Relaxed crystal structures

In2SnBi2 (C2/m), relaxed in r2SCAN+rVV10:
{"group": "C2/m", "cell": {"a": 9.781, "b": 5.609, "c": 11.042, "beta": 105.94}, "sites": [["In", "4i", 0.0465, 0, 0.1424], ["In", "4i", 0.1423, 0, 0.4241], ["Sn", "4i", 0.2359, 0, 0.7077], ["Bi", "4i", 0.3385, 0, 0.0148], ["Bi", "4i", 0.4455, 0, 0.3348]]}

Y2Ni2Sn (Immm), relaxed in PBEsol:
{"group": "Immm", "cell": {"a": 4.221, "b": 5.559, "c": 8.217}, "sites": [["Y", "4i", 0, 0, 0.297], ["Ni", "4g", 0, 0.2877, 0], ["Sn", "2b", 0, 0.5, 0.5]]}

Sr2Au2Sn (Immm), relaxed in r2SCAN+rVV10:
{"group": "Immm", "cell": {"a": 4.647, "b": 6.402, "c": 9.044}, "sites": [["Sr", "4i", 0, 0, 0.2955], ["Au", "4g", 0, 0.282, 0], ["Sn", "2b", 0, 0.5, 0.5]]}

Sr2Au2Sn (P4/mbm), relaxed in r2SCAN+rVV10:
{"group": "P4/mbm", "cell": {"a": 8.113, "c": 4.109}, "sites": [["Sr", "4h", 0.1776, 0.6776, 0.5], ["Au", "4g", 0.3775, 0.8775, 0], ["Sn", "2a", 0, 0, 0]]}

Rh2In2Sn (P-3m1), relaxed in r2SCAN+rVV10:
{"group": "P-3m1", "cell": {"a": 4.437, "c": 5.543}, "sites": [["Rh", "2d", "1/3", "2/3", 0.1442], ["In", "2d", "1/3", "2/3", 0.6395], ["Sn", "1a", 0, 0, 0]]}

Li2In2Sn (P-3m1), relaxed in r2SCAN+rVV10:
{"group": "P-3m1", "cell": {"a": 4.617, "c": 5.751}, "sites": [["Li", "2d", "1/3", "2/3", 0.1437], ["In", "2d", "1/3", "2/3", 0.6447], ["Sn", "1a", 0, 0, 0]]}

Y2Ir2Sn (Immm), relaxed in r2SCAN+rVV10:
{"group": "Immm", "cell": {"a": 4.339, "b": 5.822, "c": 8.418}, "sites": [["Y", "4i", 0, 0, 0.2955], ["Ir", "4g", 0, 0.2803, 0], ["Sn", "2b", 0, 0.5, 0.5]]}

Cs2Rh2Sn (R-3m), relaxed in r2SCAN+rVV10:
{"group": "R-3m", "cell": {"a": 4.58, "c": 33.448}, "sites": [["Cs", "6c", 0, 0, 0.4224], ["Rh", "6c", 0, 0, 0.3254], ["Sn", "3a", 0, 0, 0]]}
